Relaxed structures: Mo(110) on BaF2(111) (fluorite structure)

The metal film is strained to fit the substrate, and the learned potential PET-MAD placed it. DFT then relaxed the substrate's upper half and the film's two nearest planes, with the rest of the film rigid.

The interface (9 Ba, 18 F and 28 Mo atoms), relaxed in r2SCAN+rVV10:
55
Lattice="4.3568 0 0 -2.1784 11.3194 0 0 0 29.1247" pbc="T T F"
F 0.006 2.515 5.5
F 2.184 6.288 5.5
F 0.006 10.062 5.5
Ba 2.18 1.257 6.322
Ba 0.002 5.03 6.322
Ba 2.18 8.803 6.322
F 0.006 0 7.232
F 2.184 3.773 7.232
F 0.006 7.547 7.232
F 2.18 1.259 8.972
F 0.002 5.032 8.972
F 2.18 8.805 8.972
Ba 0 0 9.886
Ba 2.178 3.773 9.886
Ba 0 7.546 9.886
F 0 2.524 10.738
F 0 10.014 10.774
F 2.179 6.34 10.866
F 2.179 3.931 12.531
F 2.178 11.142 12.489
F 0.001 7.468 12.701
Ba -0.001 2.46 13.342
Ba 0 10.076 13.425
Ba 2.179 6.268 13.55
F 2.176 1.264 13.553
F 0.003 4.792 14.576
F 2.178 8.957 14.593
Mo 0.011 4.477 16.735
Mo 2.174 9.246 16.746
Mo 0.003 1.183 16.949
Mo 2.177 2.777 16.977
Mo 0.006 7.661 17.007
Mo 0.017 10.926 17.003
Mo 2.184 6.044 17.056
Mo 2.183 1.195 19.09
Mo 0.004 2.817 19.095
Mo 2.184 4.41 19.079
Mo 0.004 6.034 19.114
Mo 2.184 7.676 19.112
Mo 0.004 9.28 19.074
Mo 2.185 10.888 19.104
Mo 0.005 1.191 21.317
Mo 2.183 2.808 21.317
Mo 0.005 4.425 21.317
Mo 2.183 6.042 21.317
Mo 0.005 7.659 21.317
Mo 2.183 9.276 21.317
Mo 0.005 10.893 21.317
Mo 2.183 1.191 23.54
Mo 0.005 2.808 23.54
Mo 2.183 4.425 23.54
Mo 0.005 6.042 23.54
Mo 2.183 7.659 23.54
Mo 0.005 9.276 23.54
Mo 2.183 10.893 23.54

The substrate's slab alone (9 Ba and 18 F atoms), relaxed in r2SCAN+rVV10:
27
Lattice="4.3568 0 0 -2.1784 11.3194 0 0 0 29.1247" pbc="T T F"
F 0.006 2.515 5.5
F 2.184 6.288 5.5
F 0.006 10.062 5.5
Ba 2.18 1.257 6.322
Ba 0.002 5.03 6.322
Ba 2.18 8.803 6.322
F 0.006 0 7.232
F 2.184 3.773 7.232
F 0.006 7.547 7.232
F 2.18 1.259 8.972
F 0.002 5.032 8.972
F 2.18 8.805 8.972
Ba 0 0 9.886
Ba 2.178 3.773 9.886
Ba 0 7.546 9.886
F 0.004 2.516 10.798
F 2.182 6.29 10.798
F 0.004 10.063 10.798
F 2.184 3.771 12.54
F 0.006 7.544 12.54
F -2.173 11.317 12.54
Ba 0.003 2.513 13.449
Ba 2.181 6.286 13.449
Ba 0.003 10.059 13.449
F 2.184 1.255 14.268
F 0.005 5.028 14.268
F 2.184 8.802 14.268

The strained film alone (28 Mo atoms), relaxed in r2SCAN+rVV10:
28
Lattice="4.3568 0 0 -2.1784 11.3194 0 0 0 29.1247" pbc="T T F"
Mo -0.027 1.168 16.583
Mo 2.151 2.785 16.583
Mo -0.027 4.402 16.583
Mo 2.151 6.019 16.583
Mo -0.027 7.636 16.583
Mo 2.151 9.254 16.583
Mo -0.027 10.87 16.583
Mo 2.154 1.168 18.727
Mo -0.025 2.785 18.727
Mo 2.154 4.402 18.727
Mo -0.025 6.019 18.727
Mo 2.154 7.636 18.727
Mo -0.025 9.253 18.727
Mo 2.154 10.87 18.727
Mo -0.026 1.168 20.969
Mo 2.152 2.785 20.969
Mo -0.026 4.402 20.969
Mo 2.152 6.019 20.969
Mo -0.026 7.636 20.969
Mo 2.152 9.254 20.969
Mo -0.026 10.871 20.969
Mo 2.152 1.168 23.192
Mo -0.026 2.785 23.192
Mo 2.152 4.402 23.192
Mo -0.026 6.019 23.192
Mo 2.152 7.636 23.192
Mo -0.026 9.254 23.192
Mo 2.152 10.871 23.192
